Relaxed structures from a DFT study of CuCl adsorbed on Al-terminated θ-CuAl2(001) precovered with 3.4 CH3CH(CH2)CH3 per nm²

They can include metastable forms and reference structures, such as a clean host or a free molecule. Learned potentials proposed many of the starting structures, and made any amorphous part.

A slab (Al64C20ClCu25H45), relaxed in rev-vdW-DF2 with the first 48 atoms held:
155
Lattice="12.0884 0 0 0 12.0884 0 0 0 25" pbc="T T F"
Al 3.979 0.957 6
Al 10.023 0.957 6
Al 0.957 2.065 6
Al 7.001 2.065 6
Al 5.088 3.979 6
Al 11.132 3.979 6
Al 2.065 5.088 6
Al 8.11 5.088 6
Al 3.979 7.001 6
Al 10.023 7.001 6
Al 0.957 8.11 6
Al 7.001 8.11 6
Al 5.088 10.023 6
Al 11.132 10.023 6
Al 2.065 11.132 6
Al 8.11 11.132 6
Cu 0 0 7.218
Cu 6.044 0 7.218
Cu 3.022 3.022 7.218
Cu 9.066 3.022 7.218
Cu 0 6.044 7.218
Cu 6.044 6.044 7.218
Cu 3.022 9.066 7.218
Cu 9.066 9.066 7.218
Al 2.065 0.957 8.435
Al 8.11 0.957 8.435
Al 5.088 2.065 8.435
Al 11.132 2.065 8.435
Al 0.957 3.979 8.435
Al 7.001 3.979 8.435
Al 3.979 5.088 8.435
Al 10.023 5.088 8.435
Al 2.065 7.001 8.435
Al 8.11 7.001 8.435
Al 5.088 8.11 8.435
Al 11.132 8.11 8.435
Al 0.957 10.023 8.435
Al 7.001 10.023 8.435
Al 3.979 11.132 8.435
Al 10.023 11.132 8.435
Cu 0 0 9.653
Cu 6.044 0 9.653
Cu 3.022 3.022 9.653
Cu 9.066 3.022 9.653
Cu 0 6.044 9.653
Cu 6.044 6.044 9.653
Cu 3.022 9.066 9.653
Cu 9.066 9.066 9.653
Al 3.989 0.974 10.84
Al 0.948 2.112 10.756
Al 6.97 2.101 10.815
Al 5.123 3.971 10.841
Al 11.142 3.985 10.765
Al 8.072 5.062 10.844
Al 10.001 6.967 10.819
Al 0.937 8.137 10.782
Al 6.991 8.081 10.81
Al 5.113 9.98 10.751
Al 11.142 10.04 10.797
Al 8.099 11.147 10.838
Al 10.028 0.975 10.861
Al 2.079 5.069 10.887
Al 4.019 7.022 10.899
Al 2.053 11.124 10.86
Cu 9.03 9.036 12.032
Cu 6.025 0.023 12.141
Cu 9.049 3.044 12.13
Cu 0.022 6.041 12.13
Cu 2.987 9.057 12.132
Cu 12.083 12.085 12.125
Cu 3.081 3.022 12.17
Cu 6.089 6.072 12.221
Al 2.035 0.944 13.043
Al 11.355 2.307 12.988
Al 10.032 5.186 13.049
Al 11.297 8.282 13.026
Al 6.796 9.832 13.018
Al 3.939 11.083 13.024
Al 8.119 0.943 13.071
Al 3.97 5.129 13.076
Al 2.074 6.991 13.075
Al 10.02 11.229 13.147
Al 8.115 7.113 13.391
Al 7.469 4.383 13.539
Al 1.108 10.243 13.536
Al 4.665 1.59 13.593
Al 1.179 4.193 13.57
Al 4.816 7.908 13.615
Cu 9.343 9.259 14.381
H 11.838 0.47 15.435
H 9.17 2.334 15.381
C 7.228 4.386 15.525
H 11.888 6.396 15.465
H 6.59 11.697 15.476
C 4.679 1.606 15.607
C 1.379 4.102 15.57
C 4.602 8.206 15.599
H 4.231 9.251 15.602
C 1.198 10.187 15.552
H 1.645 3.037 15.728
H 6.868 5.413 15.703
Cl 8.349 7.724 15.719
H 4.061 11.61 15.689
H 6.393 3.735 15.826
H 1.459 9.13 15.75
H 11.131 10.162 15.767
H 3.777 2.188 15.875
H 11.348 3.971 15.942
H 2.245 4.688 15.918
H 4.496 5.415 15.867
H 2.047 10.789 15.926
H 5.534 2.18 15.995
H 2.735 7.189 16.01
H 5.624 8.252 16.019
H 9.287 4.738 16.055
C 4.658 0.231 16.304
C 12.015 10.562 16.325
C 8.876 2.654 16.396
C 8.444 4.12 16.423
C 0.144 4.446 16.413
C 6.064 11.734 16.446
C 11.843 12.077 16.428
C 11.986 5.956 16.473
C 3.712 7.355 16.514
H 8.052 2.001 16.728
C 4.339 5.993 16.795
H 10.902 0.254 16.934
H 6.036 10.711 16.852
H 0.587 0.428 17.005
H 11.066 6.197 17.03
H 0.74 6.46 16.976
H 6.669 0.265 17.129
H 9.735 2.475 17.061
H 5.325 6.119 17.271
H 3.714 5.385 17.467
H 2.942 0.687 17.581
H 12.049 8.823 17.649
C 3.976 0.319 17.674
H 2.973 9.061 17.669
C 11.979 9.919 17.716
H 0.39 2.784 17.816
C 0.272 3.879 17.833
C 3.44 8.081 17.838
C 8.15 4.558 17.864
H 7.898 5.628 17.911
H 11.046 10.171 18.245
H 3.949 11.425 18.172
H 4.522 1.019 18.328
H 7.296 3.989 18.272
H 1.157 4.305 18.336
H 0.736 10.276 18.328
H 11.477 4.12 18.446
H 4.387 8.244 18.381
H 9.017 4.382 18.521
H 2.774 7.493 18.491

A slab (Al64C20ClCu25H45), relaxed in rev-vdW-DF2 with the first 48 atoms held:
155
Lattice="12.0884 0 0 0 12.0884 0 0 0 25" pbc="T T F"
Al 3.979 0.957 6
Al 10.023 0.957 6
Al 0.957 2.065 6
Al 7.001 2.065 6
Al 5.088 3.979 6
Al 11.132 3.979 6
Al 2.065 5.088 6
Al 8.11 5.088 6
Al 3.979 7.001 6
Al 10.023 7.001 6
Al 0.957 8.11 6
Al 7.001 8.11 6
Al 5.088 10.023 6
Al 11.132 10.023 6
Al 2.065 11.132 6
Al 8.11 11.132 6
Cu 0 0 7.218
Cu 6.044 0 7.218
Cu 3.022 3.022 7.218
Cu 9.066 3.022 7.218
Cu 0 6.044 7.218
Cu 6.044 6.044 7.218
Cu 3.022 9.066 7.218
Cu 9.066 9.066 7.218
Al 2.065 0.957 8.435
Al 8.11 0.957 8.435
Al 5.088 2.065 8.435
Al 11.132 2.065 8.435
Al 0.957 3.979 8.435
Al 7.001 3.979 8.435
Al 3.979 5.088 8.435
Al 10.023 5.088 8.435
Al 2.065 7.001 8.435
Al 8.11 7.001 8.435
Al 5.088 8.11 8.435
Al 11.132 8.11 8.435
Al 0.957 10.023 8.435
Al 7.001 10.023 8.435
Al 3.979 11.132 8.435
Al 10.023 11.132 8.435
Cu 0 0 9.653
Cu 6.044 0 9.653
Cu 3.022 3.022 9.653
Cu 9.066 3.022 9.653
Cu 0 6.044 9.653
Cu 6.044 6.044 9.653
Cu 3.022 9.066 9.653
Cu 9.066 9.066 9.653
Al 9.997 0.915 10.814
Al 6.99 2.037 10.825
Al 0.939 2.094 10.787
Al 5.114 3.936 10.763
Al 11.147 3.991 10.794
Al 8.1 5.096 10.827
Al 3.983 7.018 10.831
Al 6.967 8.143 10.827
Al 0.948 8.154 10.758
Al 5.122 10.015 10.844
Al 11.141 10.026 10.765
Al 4.026 0.986 10.902
Al 2.051 5.083 10.865
Al 10.032 7.019 10.863
Al 2.082 11.124 10.883
Al 8.068 11.098 10.852
Cu 9.031 2.985 12.027
Cu 2.99 3.023 12.133
Cu 12.086 6.043 12.125
Cu 6.02 6.061 12.126
Cu 9.047 9.078 12.138
Cu 0.025 12.083 12.129
Cu 6.094 0.026 12.229
Cu 3.062 9.081 12.157
Al 11.273 2.217 13.022
Al 3.93 5.057 13.028
Al 11.359 8.353 12.994
Al 2.076 0.957 13.075
Al 6.828 3.829 13.051
Al 10.034 5.166 13.138
Al 2.016 7.007 13.072
Al 8.132 6.95 13.052
Al 3.968 11.184 13.071
Al 10.04 11.222 13.051
Al 8.125 1.063 13.391
Al 1.086 4.18 13.518
Al 4.63 7.667 13.533
Al 4.831 1.883 13.605
Al 1.179 10.243 13.57
Al 7.483 10.433 13.56
Cu 9.309 3.222 14.378
H 9.134 8.307 15.398
H 11.831 0.278 15.511
C 1.157 4.091 15.534
H 4.459 5.569 15.549
H 11.734 6.416 15.451
C 5.139 7.648 15.469
H 6.239 7.724 15.459
C 4.617 2.205 15.587
H 4.225 3.243 15.578
C 1.447 10.167 15.561
C 7.269 10.419 15.552
Cl 8.358 1.67 15.723
H 1.449 3.039 15.714
H 11.092 3.977 15.73
H 1.794 9.125 15.712
H 6.927 11.451 15.739
H 1.985 4.711 15.918
H 6.438 9.774 15.87
H 2.279 10.814 15.883
H 4.556 11.508 15.868
H 2.767 1.166 16.017
H 5.638 2.277 16.005
H 4.767 8.556 15.975
H 11.434 9.918 15.986
H 9.353 10.733 16.017
C 11.955 4.406 16.304
C 4.713 6.391 16.26
C 11.71 5.91 16.432
H 2.633 7.026 16.439
C 8.909 8.667 16.418
C 8.506 10.142 16.421
C 0.216 10.434 16.438
C 3.745 1.348 16.513
H 6.734 5.609 16.534
C 11.986 11.93 16.513
H 8.098 8.041 16.825
C 4.393 12.085 16.796
H 10.732 6.117 16.893
H 0.734 0.384 16.985
H 9.805 8.495 17.034
H 11.078 0.038 17.105
C 5.848 5.859 17.14
H 0.398 6.372 17.063
C 3.459 6.681 17.082
H 5.378 0.138 17.269
H 3.778 11.469 17.471
H 12.043 2.648 17.599
H 3.117 5.789 17.631
H 2.991 3.053 17.661
C 11.929 3.738 17.683
H 5.54 4.949 17.679
C 3.471 2.078 17.834
H 3.662 7.478 17.817
H 0.586 8.777 17.818
C 0.408 9.863 17.849
H 6.148 6.614 17.885
C 8.262 10.614 17.861
H 8.036 11.691 17.894
H 10.98 3.943 18.204
H 0.662 4.118 18.313
H 7.407 10.073 18.301
H 1.28 10.332 18.337
H 4.418 2.256 18.371
H 2.815 1.487 18.494
H 11.615 10.049 18.484
H 9.142 10.429 18.497

A slab (Al64C20ClCu25H45), relaxed in rev-vdW-DF2 with the first 48 atoms held:
155
Lattice="12.0884 0 0 0 12.0884 0 0 0 25" pbc="T T F"
Al 3.979 0.957 6
Al 10.023 0.957 6
Al 0.957 2.065 6
Al 7.001 2.065 6
Al 5.088 3.979 6
Al 11.132 3.979 6
Al 2.065 5.088 6
Al 8.11 5.088 6
Al 3.979 7.001 6
Al 10.023 7.001 6
Al 0.957 8.11 6
Al 7.001 8.11 6
Al 5.088 10.023 6
Al 11.132 10.023 6
Al 2.065 11.132 6
Al 8.11 11.132 6
Cu 0 0 7.218
Cu 6.044 0 7.218
Cu 3.022 3.022 7.218
Cu 9.066 3.022 7.218
Cu 0 6.044 7.218
Cu 6.044 6.044 7.218
Cu 3.022 9.066 7.218
Cu 9.066 9.066 7.218
Al 2.065 0.957 8.435
Al 8.11 0.957 8.435
Al 5.088 2.065 8.435
Al 11.132 2.065 8.435
Al 0.957 3.979 8.435
Al 7.001 3.979 8.435
Al 3.979 5.088 8.435
Al 10.023 5.088 8.435
Al 2.065 7.001 8.435
Al 8.11 7.001 8.435
Al 5.088 8.11 8.435
Al 11.132 8.11 8.435
Al 0.957 10.023 8.435
Al 7.001 10.023 8.435
Al 3.979 11.132 8.435
Al 10.023 11.132 8.435
Cu 0 0 9.653
Cu 6.044 0 9.653
Cu 3.022 3.022 9.653
Cu 9.066 3.022 9.653
Cu 0 6.044 9.653
Cu 6.044 6.044 9.653
Cu 3.022 9.066 9.653
Cu 9.066 9.066 9.653
Al 9.997 0.915 10.814
Al 6.99 2.037 10.825
Al 0.94 2.094 10.787
Al 5.114 3.936 10.763
Al 11.147 3.991 10.794
Al 8.1 5.096 10.827
Al 3.983 7.017 10.831
Al 6.967 8.143 10.827
Al 0.948 8.154 10.758
Al 5.122 10.015 10.844
Al 11.141 10.027 10.765
Al 4.026 0.986 10.903
Al 2.051 5.083 10.865
Al 10.032 7.019 10.863
Al 2.083 11.125 10.882
Al 8.068 11.098 10.852
Cu 9.031 2.985 12.027
Cu 2.991 3.024 12.133
Cu 12.086 6.043 12.125
Cu 6.02 6.062 12.126
Cu 9.048 9.079 12.138
Cu 0.025 12.083 12.128
Cu 6.095 0.025 12.229
Cu 3.061 9.081 12.156
Al 11.274 2.217 13.021
Al 3.931 5.058 13.029
Al 11.36 8.353 12.995
Al 2.076 0.957 13.075
Al 6.829 3.83 13.051
Al 10.034 5.166 13.137
Al 2.016 7.007 13.072
Al 8.132 6.951 13.052
Al 3.968 11.184 13.07
Al 10.041 11.222 13.051
Al 8.126 1.063 13.39
Al 1.087 4.181 13.518
Al 4.63 7.669 13.531
Al 4.832 1.884 13.604
Al 1.179 10.243 13.568
Al 7.484 10.433 13.561
Cu 9.312 3.222 14.378
H 9.134 8.302 15.397
H 11.825 0.27 15.515
C 1.155 4.089 15.534
H 11.736 6.415 15.455
C 5.136 7.658 15.467
H 6.237 7.728 15.457
C 4.618 2.206 15.585
H 4.225 3.243 15.577
H 4.463 5.578 15.559
C 1.452 10.168 15.559
C 7.276 10.419 15.553
Cl 8.359 1.671 15.721
H 1.448 3.036 15.712
H 11.091 3.976 15.725
H 1.807 9.128 15.707
H 6.936 11.452 15.742
H 1.983 4.708 15.92
H 6.444 9.776 15.875
H 2.282 10.819 15.878
H 4.564 11.509 15.864
H 2.77 1.163 16.015
H 5.639 2.28 16.003
H 4.769 8.571 15.969
H 11.442 9.907 15.988
H 9.362 10.727 16.011
C 11.953 4.403 16.302
C 4.704 6.409 16.265
C 11.707 5.906 16.434
H 2.617 7.034 16.406
C 8.913 8.664 16.416
C 8.515 10.14 16.419
C 0.223 10.427 16.439
C 3.748 1.346 16.511
C 11.986 11.921 16.516
H 6.722 5.636 16.577
H 8.101 8.041 16.827
C 4.399 12.084 16.792
H 10.727 6.112 16.891
H 0.734 0.379 16.985
H 9.81 8.49 17.03
H 11.08 0.025 17.112
H 0.393 6.366 17.07
C 3.437 6.703 17.066
C 5.827 5.891 17.168
H 5.384 0.139 17.266
H 3.785 11.465 17.466
H 12.035 2.64 17.591
H 3.092 5.817 17.622
H 2.991 3.048 17.661
C 11.922 3.731 17.679
H 5.514 4.987 17.714
C 3.473 2.075 17.833
H 3.625 7.511 17.793
H 0.605 8.77 17.816
C 0.422 9.855 17.849
H 6.114 6.657 17.907
C 8.277 10.615 17.858
H 8.054 11.692 17.891
H 10.972 3.936 18.199
H 0.655 4.107 18.311
H 7.422 10.076 18.302
H 1.292 10.328 18.335
H 4.42 2.254 18.37
H 2.818 1.481 18.492
H 11.63 10.035 18.487
H 9.159 10.428 18.492

A slab (Al64C20ClCu25H45), relaxed in rev-vdW-DF2 with the first 48 atoms held:
155
Lattice="12.0884 0 0 0 12.0884 0 0 0 25" pbc="T T F"
Al 3.979 0.957 6
Al 10.023 0.957 6
Al 0.957 2.065 6
Al 7.001 2.065 6
Al 5.088 3.979 6
Al 11.132 3.979 6
Al 2.065 5.088 6
Al 8.11 5.088 6
Al 3.979 7.001 6
Al 10.023 7.001 6
Al 0.957 8.11 6
Al 7.001 8.11 6
Al 5.088 10.023 6
Al 11.132 10.023 6
Al 2.065 11.132 6
Al 8.11 11.132 6
Cu 0 0 7.218
Cu 6.044 0 7.218
Cu 3.022 3.022 7.218
Cu 9.066 3.022 7.218
Cu 0 6.044 7.218
Cu 6.044 6.044 7.218
Cu 3.022 9.066 7.218
Cu 9.066 9.066 7.218
Al 2.065 0.957 8.435
Al 8.11 0.957 8.435
Al 5.088 2.065 8.435
Al 11.132 2.065 8.435
Al 0.957 3.979 8.435
Al 7.001 3.979 8.435
Al 3.979 5.088 8.435
Al 10.023 5.088 8.435
Al 2.065 7.001 8.435
Al 8.11 7.001 8.435
Al 5.088 8.11 8.435
Al 11.132 8.11 8.435
Al 0.957 10.023 8.435
Al 7.001 10.023 8.435
Al 3.979 11.132 8.435
Al 10.023 11.132 8.435
Cu 0 0 9.653
Cu 6.044 0 9.653
Cu 3.022 3.022 9.653
Cu 9.066 3.022 9.653
Cu 0 6.044 9.653
Cu 6.044 6.044 9.653
Cu 3.022 9.066 9.653
Cu 9.066 9.066 9.653
Al 0.946 2.112 10.747
Al 3.988 0.972 10.84
Al 6.975 2.097 10.821
Al 5.127 3.97 10.847
Al 11.142 3.985 10.764
Al 8.07 5.06 10.836
Al 9.998 6.964 10.819
Al 0.929 8.139 10.779
Al 6.987 8.081 10.811
Al 5.112 9.981 10.755
Al 11.136 10.04 10.802
Al 8.094 11.143 10.842
Al 10.025 0.969 10.864
Al 2.071 5.068 10.892
Al 4.01 7.024 10.889
Al 2.047 11.124 10.855
Cu 9.025 9.021 12.031
Cu 6.026 0.023 12.145
Cu 9.062 3.031 12.124
Cu 0.012 6.042 12.133
Cu 2.976 9.061 12.125
Cu 12.07 12.08 12.126
Cu 3.084 3.021 12.171
Cu 6.078 6.076 12.217
Al 2.025 0.941 13.03
Al 11.374 2.313 12.985
Al 10.011 5.186 13.038
Al 11.283 8.282 13.037
Al 6.805 9.836 13.025
Al 3.93 11.08 13.019
Al 8.126 0.941 13.087
Al 3.948 5.15 13.055
Al 2.053 7.009 13.077
Al 10.015 11.205 13.164
Al 8.091 7.088 13.394
Al 7.445 4.343 13.496
Al 1.098 10.244 13.537
Al 4.646 1.565 13.602
Al 1.177 4.194 13.582
Al 4.798 7.913 13.608
Cu 9.277 9.236 14.383
H 11.883 0.542 15.408
H 9.623 3.188 15.368
C 6.976 4.151 15.427
H 6.612 11.747 15.443
H 5.883 4.003 15.465
H 11.777 6.288 15.467
H 4.191 9.323 15.545
C 4.554 1.535 15.612
C 1.525 4.182 15.564
C 4.595 8.292 15.58
C 1.187 10.228 15.554
H 1.87 3.142 15.727
Cl 8.323 7.662 15.723
H 4.101 11.507 15.706
H 3.561 1.974 15.818
H 2.378 4.828 15.827
H 7.139 5.169 15.829
H 1.429 9.171 15.775
H 11.118 10.252 15.764
H 4.553 5.528 15.902
H 2.045 10.823 15.915
H 7.479 2.119 15.962
H 5.62 8.384 15.986
H 5.279 2.228 16.059
H 11.574 3.87 16.138
H 2.763 7.245 16.056
C 4.663 0.167 16.309
C 7.673 3.14 16.344
C 12.009 10.64 16.319
C 11.867 0.072 16.406
C 9.182 3.349 16.366
C 6.106 11.759 16.423
C 0.342 4.464 16.497
C 12.024 5.939 16.485
C 3.744 7.448 16.536
H 9.42 4.379 16.68
C 4.417 6.112 16.826
H 6.143 10.736 16.829
H 10.926 0.362 16.9
H 0.76 6.57 16.861
H 0.613 0.502 16.988
H 6.688 0.322 17.095
H 9.678 2.657 17.066
H 11.144 6.125 17.121
H 5.418 6.274 17.26
H 3.834 5.498 17.531
H 2.949 0.499 17.629
C 4.009 0.21 17.696
H 12.002 8.913 17.659
H 2.976 9.158 17.666
C 11.958 10.012 17.716
H 6.03 3.124 17.809
C 7.124 3.238 17.775
C 3.478 8.197 17.848
C 0.646 4.01 17.93
H 0.901 2.939 17.962
H 7.367 4.226 18.2
H 11.031 10.29 18.244
H 4.068 11.32 18.198
H 4.518 0.951 18.335
H 1.501 4.572 18.342
H 0.723 10.354 18.325
H 7.57 2.471 18.428
H 4.43 8.402 18.367
H 2.844 7.604 18.527
H 11.87 4.175 18.595

A slab (Al64C20ClCu25H45), relaxed in rev-vdW-DF2 with the first 48 atoms held:
155
Lattice="12.0884 0 0 0 12.0884 0 0 0 25" pbc="T T F"
Al 3.979 0.957 6
Al 10.023 0.957 6
Al 0.957 2.065 6
Al 7.001 2.065 6
Al 5.088 3.979 6
Al 11.132 3.979 6
Al 2.065 5.088 6
Al 8.11 5.088 6
Al 3.979 7.001 6
Al 10.023 7.001 6
Al 0.957 8.11 6
Al 7.001 8.11 6
Al 5.088 10.023 6
Al 11.132 10.023 6
Al 2.065 11.132 6
Al 8.11 11.132 6
Cu 0 0 7.218
Cu 6.044 0 7.218
Cu 3.022 3.022 7.218
Cu 9.066 3.022 7.218
Cu 0 6.044 7.218
Cu 6.044 6.044 7.218
Cu 3.022 9.066 7.218
Cu 9.066 9.066 7.218
Al 2.065 0.957 8.435
Al 8.11 0.957 8.435
Al 5.088 2.065 8.435
Al 11.132 2.065 8.435
Al 0.957 3.979 8.435
Al 7.001 3.979 8.435
Al 3.979 5.088 8.435
Al 10.023 5.088 8.435
Al 2.065 7.001 8.435
Al 8.11 7.001 8.435
Al 5.088 8.11 8.435
Al 11.132 8.11 8.435
Al 0.957 10.023 8.435
Al 7.001 10.023 8.435
Al 3.979 11.132 8.435
Al 10.023 11.132 8.435
Cu 0 0 9.653
Cu 6.044 0 9.653
Cu 3.022 3.022 9.653
Cu 9.066 3.022 9.653
Cu 0 6.044 9.653
Cu 6.044 6.044 9.653
Cu 3.022 9.066 9.653
Cu 9.066 9.066 9.653
Al 0.943 8.155 10.747
Al 9.998 0.922 10.813
Al 6.984 2.042 10.825
Al 0.954 2.087 10.791
Al 5.105 3.951 10.764
Al 11.157 3.984 10.787
Al 8.095 5.101 10.835
Al 3.981 7.003 10.827
Al 6.976 8.13 10.832
Al 5.132 9.996 10.812
Al 11.135 10.032 10.763
Al 8.076 11.098 10.849
Al 4.038 0.99 10.921
Al 2.054 5.069 10.883
Al 10.029 7.032 10.868
Al 2.083 11.128 10.858
Cu 9.023 3.002 12.032
Cu 6.019 6.055 12.131
Cu 12.086 6.057 12.118
Cu 3.051 9.064 12.136
Cu 0.034 12.076 12.124
Cu 6.11 0.006 12.2
Cu 2.997 3.017 12.172
Cu 9.043 9.092 12.156
Al 11.299 2.211 13
Al 11.387 8.384 12.995
Al 3.973 11.158 13.014
Al 2.09 0.935 13.073
Al 6.793 3.813 13.066
Al 3.958 5.03 13.085
Al 10.019 5.193 13.101
Al 2.027 6.991 13.058
Al 8.118 6.968 13.074
Al 10.048 11.234 13.051
Al 8.142 1.086 13.389
Al 1.054 4.202 13.533
Al 4.628 7.669 13.516
Al 4.882 1.879 13.627
Al 1.224 10.268 13.586
Al 7.498 10.478 13.6
Cu 9.408 3.235 14.373
H 4.742 0.075 15.439
H 11.636 6.502 15.446
C 5.138 7.829 15.44
H 6.241 7.879 15.42
H 9.205 8.427 15.418
H 11.897 0.351 15.51
C 4.811 1.177 15.53
C 1.044 4.169 15.551
C 1.519 10.244 15.577
C 7.307 10.509 15.599
Cl 8.452 1.714 15.727
H 10.967 4.067 15.666
H 1.347 3.128 15.771
H 4.68 5.737 15.79
H 1.88 9.213 15.753
H 6.955 11.537 15.785
H 5.823 1.373 15.932
H 1.844 4.813 15.948
H 4.79 8.794 15.852
H 6.49 9.857 15.937
H 2.349 10.912 15.87
H 3.982 3.763 16.019
H 11.508 9.999 16.008
H 9.393 10.851 16.04
H 2.768 1.579 16.113
H 2.562 7.047 16.103
C 11.819 4.482 16.277
C 11.578 5.984 16.419
C 4.7 6.683 16.369
C 8.98 8.779 16.439
C 8.559 10.249 16.452
C 0.29 10.52 16.456
C 12.058 12.014 16.516
C 3.784 1.661 16.553
H 8.178 8.142 16.847
C 4.041 3.122 16.912
H 10.588 6.192 16.853
C 3.298 6.934 16.917
H 0.807 0.475 16.98
H 11.151 0.126 17.109
H 6.695 6.215 17.13
H 0.252 6.433 17.078
H 9.88 8.615 17.053
H 5.053 3.233 17.337
H 11.835 2.697 17.537
C 5.699 6.483 17.515
H 3.281 7.863 17.511
H 3.313 3.499 17.647
C 11.74 3.788 17.641
H 2.962 6.109 17.565
H 3.627 11.819 17.577
C 3.818 0.789 17.815
H 0.652 8.871 17.847
C 0.482 9.958 17.871
C 8.322 10.716 17.894
H 8.069 11.786 17.929
H 10.782 4.002 18.142
H 5.801 7.41 18.105
H 5.371 5.681 18.196
H 4.81 0.85 18.293
H 0.466 4.141 18.297
H 7.485 10.154 18.344
H 1.356 10.426 18.354
H 11.69 10.153 18.504
H 9.213 10.552 18.521
H 3.064 1.116 18.551

A slab (Al64C20Cu24H45), relaxed in rev-vdW-DF2 with the first 48 atoms held:
153
Lattice="12.0884 0 0 0 12.0884 0 0 0 25" pbc="T T F"
Al 3.979 0.957 6
Al 10.023 0.957 6
Al 0.957 2.065 6
Al 7.001 2.065 6
Al 5.088 3.979 6
Al 11.132 3.979 6
Al 2.065 5.088 6
Al 8.11 5.088 6
Al 3.979 7.001 6
Al 10.023 7.001 6
Al 0.957 8.11 6
Al 7.001 8.11 6
Al 5.088 10.023 6
Al 11.132 10.023 6
Al 2.065 11.132 6
Al 8.11 11.132 6
Cu 0 0 7.218
Cu 6.044 0 7.218
Cu 3.022 3.022 7.218
Cu 9.066 3.022 7.218
Cu 0 6.044 7.218
Cu 6.044 6.044 7.218
Cu 3.022 9.066 7.218
Cu 9.066 9.066 7.218
Al 2.065 0.957 8.435
Al 8.11 0.957 8.435
Al 5.088 2.065 8.435
Al 11.132 2.065 8.435
Al 0.957 3.979 8.435
Al 7.001 3.979 8.435
Al 3.979 5.088 8.435
Al 10.023 5.088 8.435
Al 2.065 7.001 8.435
Al 8.11 7.001 8.435
Al 5.088 8.11 8.435
Al 11.132 8.11 8.435
Al 0.957 10.023 8.435
Al 7.001 10.023 8.435
Al 3.979 11.132 8.435
Al 10.023 11.132 8.435
Cu 0 0 9.653
Cu 6.044 0 9.653
Cu 3.022 3.022 9.653
Cu 9.066 3.022 9.653
Cu 0 6.044 9.653
Cu 6.044 6.044 9.653
Cu 3.022 9.066 9.653
Cu 9.066 9.066 9.653
Al 3.993 0.973 10.827
Al 0.948 2.108 10.759
Al 5.126 3.945 10.831
Al 11.144 3.974 10.755
Al 10.018 6.977 10.824
Al 0.946 8.142 10.777
Al 6.976 8.111 10.75
Al 5.1 9.997 10.755
Al 11.152 10.028 10.775
Al 8.106 11.136 10.85
Al 10.024 0.968 10.86
Al 6.982 2.079 10.855
Al 2.071 5.078 10.881
Al 8.078 5.054 10.854
Al 4.011 7.022 10.887
Al 2.055 11.124 10.869
Cu 0.007 0.001 12.128
Cu 6.044 0.005 12.144
Cu 3.046 3.033 12.142
Cu 0.031 6.051 12.128
Cu 3.01 9.066 12.14
Cu 9.073 9.084 12.104
Cu 9.032 3.026 12.16
Cu 6.07 6.037 12.173
Al 11.338 2.292 12.995
Al 3.954 5.136 13.042
Al 8.206 7.037 13.047
Al 11.309 8.319 12.999
Al 6.779 9.76 12.991
Al 3.946 11.11 13.031
Al 8.183 0.862 13.091
Al 2.037 0.959 13.052
Al 10.114 5.104 13.088
Al 2.073 7.009 13.077
Al 10.053 11.124 13.137
Al 4.67 1.629 13.51
Al 1.126 10.224 13.537
Al 1.163 4.19 13.563
Al 7.481 4.434 13.577
Al 4.825 7.855 13.619
H 0.133 0.681 15.515
C 4.889 2.041 15.454
H 8.938 2.292 15.539
H 11.856 6.327 15.482
C 1.258 10.234 15.547
H 4.522 3.077 15.573
C 1.441 4.1 15.556
C 7.325 4.587 15.572
C 4.699 8.128 15.613
H 4.415 9.197 15.644
H 5.036 11.374 15.633
H 5.965 2.06 15.7
H 1.749 3.045 15.704
H 7.082 5.662 15.682
H 11.19 10.471 15.661
H 1.44 9.166 15.775
H 2.302 4.715 15.862
H 9.446 4.714 15.948
H 4.52 5.373 15.936
H 2.144 10.783 15.913
H 11.439 3.896 16.037
H 6.45 4.048 15.962
H 2.795 7.189 16.021
H 5.735 8.092 16.006
H 3.148 0.904 16.077
C 12.085 10.719 16.28
C 8.555 4.258 16.427
C 0.014 0.147 16.474
C 4.168 1.121 16.455
C 8.797 2.752 16.533
C 0.237 4.415 16.454
C 12.029 5.917 16.492
C 3.768 7.333 16.539
C 4.913 11.884 16.605
H 11.173 0.506 16.943
C 4.346 5.959 16.855
H 0.794 6.463 16.93
H 7.94 2.254 17.017
H 5.926 12.058 17.006
H 0.858 0.437 17.125
H 9.695 2.531 17.131
H 11.141 6.14 17.105
H 4.391 11.195 17.285
H 5.319 6.062 17.363
H 3.682 5.375 17.511
H 11.833 8.917 17.49
H 3.038 9.075 17.646
C 11.898 10.007 17.625
H 3.452 2.745 17.731
C 4.02 1.807 17.819
C 8.419 4.876 17.825
H 8.307 5.97 17.766
C 3.492 8.093 17.843
H 0.627 2.8 17.879
C 0.452 3.886 17.878
H 10.982 10.346 18.134
H 5.011 2.048 18.238
H 1.33 4.37 18.339
H 7.528 4.473 18.336
H 0.665 10.213 18.29
H 4.433 8.257 18.394
H 3.498 1.156 18.539
H 11.669 4.093 18.522
H 9.297 4.654 18.452
H 2.809 7.528 18.499
